Relaxed structures: Pmn21 Cu2HgSiSe4(110) on P63mc ZnO(10-10)

1 cell of Cu2HgSiSe4(110) on 4 of ZnO(10-10), with [001] along [1-210]; the film is strained by −0.8% and −1.7% in the plane and +1.2% along its normal. The learned potential PET-MAD placed the film on the substrate, for up to three pairs of terminations. DFT then relaxed up to 6 Å on each side of the interface, with the rest of the substrate held and the rest of the film rigid, and the same atoms of each slab alone.

The strained slab of Pmn21 Cu2HgSiSe4(110) alone (20 Cu, 10 Hg, 40 Se and 10 Si atoms), relaxed in r2SCAN+rVV10:
80
Lattice="6.4641 0 0 0 10.4037 0 0 0 38.4" pbc="T T F"
Se 5.144 9.232 6.591
Se 2.342 1.546 7.144
Hg 1.127 9.673 7.271
Cu 4.505 0.793 7.677
Se 5.365 5.749 7.734
Si 4.673 7.805 8.33
Se 2.364 7.661 8.418
Cu 1.043 5.697 8.56
Se 5.693 2.289 8.993
Si 1.507 2.082 9.197
Se 2.407 4.14 9.587
Cu 4.832 4.431 9.619
Cu 1.413 8.709 10.338
Se 5.496 8.505 10.373
Hg 4.667 0.63 10.827
Se 2.01 0.581 10.862
Hg 1.395 5.001 11.909
Se 5.243 4.999 11.893
Cu 4.647 7.264 12.245
Se 2.276 7.484 12.291
Cu 1.417 1.388 13.031
Se 5.51 1.464 13.262
Si 4.674 3.564 13.594
Se 2.394 3.437 13.77
Se 5.629 8.282 14.154
Si 1.443 8.143 14.324
Se 2.283 10.243 14.652
Cu 4.65 10.326 14.896
Se 5.509 4.22 15.628
Cu 1.415 4.45 15.681
Se 1.993 6.737 16.055
Hg 4.636 6.734 16.069
Hg 1.399 0.627 17.071
Se 5.224 0.637 17.102
Cu 4.647 2.923 17.477
Se 2.276 3.143 17.523
Cu 1.417 7.45 18.263
Se 5.51 7.527 18.494
Si 4.674 9.627 18.826
Se 2.394 9.499 19.002
Se 5.629 3.94 19.386
Si 1.443 3.802 19.556
Se 2.283 5.902 19.885
Cu 4.65 5.985 20.128
Cu 1.415 0.109 20.913
Se 5.509 10.283 20.86
Se 1.993 2.395 21.287
Hg 4.636 2.393 21.301
Hg 1.399 6.689 22.303
Se 5.224 6.7 22.335
Cu 4.647 8.986 22.71
Se 2.276 9.205 22.755
Cu 1.417 3.109 23.495
Se 5.51 3.185 23.726
Si 4.674 5.285 24.058
Se 2.394 5.158 24.234
Se 5.629 10.003 24.619
Si 1.443 9.864 24.788
Se 2.283 1.561 25.117
Cu 4.65 1.643 25.36
Se 5.509 5.941 26.092
Cu 1.415 6.171 26.146
Se 1.993 8.458 26.519
Hg 4.636 8.455 26.534
Se 5.252 2.437 27.53
Hg 1.445 2.42 27.565
Cu 4.65 4.705 28.045
Se 2.266 4.95 28.032
Cu 1.593 8.984 28.802
Se 5.636 9.305 28.844
Si 4.731 0.96 29.209
Se 2.463 0.747 29.393
Cu 4.273 7.749 29.891
Se 5.594 5.78 29.962
Si 1.431 5.66 30.076
Cu 1.271 2.258 30.698
Se 2.128 7.704 30.707
Hg 4.356 3.777 31.153
Se 5.576 1.503 31.253
Se 1.903 4.223 31.798
